Relaxed point defects in Pt2Ga2Al (P-3m1)

Each is one defect in a periodic cell, named by the atoms that it adds and removes. Nearby atoms may have rearranged, and its site needn't be the most stable one. Unless it was free, the lattice is the bulk crystal's, which may come from another functional.

One interstitial Co atom (Al14CoGa28Pt28, net moment 1.6 μB), relaxed in r2SCAN with the lattice free:
71
Lattice="2.1233 -11.0328 0 6.3698 18.3881 0 6.3698 18.3881 10.3683" pbc="T T T"
Pt 2.137 -1.24 0.82
Pt 4.252 2.442 0.819
Pt 2.145 6.12 0.819
Pt 6.384 6.105 0.819
Pt 4.278 9.802 0.842
Pt 8.49 9.802 0.842
Pt 6.383 13.45 0.842
Ga 4.254 -2.466 1.828
Ga 2.14 1.205 1.828
Ga 6.329 1.244 1.808
Ga 4.26 4.889 1.83
Ga 6.383 8.503 1.808
Ga 8.563 12.275 1.808
Ga 6.387 15.927 1.828
Co 6.384 11.018 2.581
Ga 4.257 2.443 3.333
Ga 2.144 6.114 3.333
Ga 6.38 6.109 3.333
Ga 8.507 17.148 3.332
Ga 4.204 9.761 3.354
Ga 8.562 9.76 3.354
Ga 6.385 13.534 3.354
Pt 4.26 4.889 4.341
Pt 6.384 8.587 4.319
Pt 4.278 12.234 4.319
Pt 8.489 12.234 4.319
Pt 6.383 15.931 4.342
Pt 10.622 15.917 4.342
Pt 8.515 19.595 4.342
Al 6.381 3.661 5.175
Al 4.264 7.34 5.175
Al 6.384 11.018 5.235
Al 8.503 14.693 5.179
Al 6.383 18.379 5.179
Al 10.635 18.371 5.179
Al 8.506 22.054 5.175
Pt 6.388 6.123 5.999
Pt 4.259 9.787 6.02
Pt 8.512 9.794 6.02
Pt 6.38 13.474 6.02
Pt 8.507 17.148 6.015
Pt 10.635 20.817 5.999
Pt 8.498 24.502 5.999
Ga 6.388 8.563 7.007
Ga 8.508 12.25 7.007
Ga 6.384 15.926 7.022
Ga 10.626 15.92 7.022
Ga 8.51 19.597 7.022
Ga 10.63 23.277 7.006
Ga 10.625 30.63 7.007
Ga 8.512 9.794 8.523
Ga 6.379 13.474 8.523
Ga 8.507 17.148 8.523
Ga 10.627 20.828 8.508
Ga 8.511 24.504 8.508
Ga 12.753 24.498 8.508
Ga 10.629 28.175 8.523
Pt 8.508 12.25 9.51
Pt 6.379 15.913 9.531
Pt 10.639 15.922 9.531
Pt 8.502 19.607 9.531
Pt 10.63 23.277 9.514
Pt 12.757 26.95 9.51
Pt 10.625 30.631 9.51
Al 12.753 29.406 10.295
Al 8.504 14.697 10.355
Al 6.386 18.376 10.355
Al 10.631 18.37 10.355
Al 12.754 22.046 10.351
Al 8.502 22.053 10.351
Al 10.634 25.732 10.351
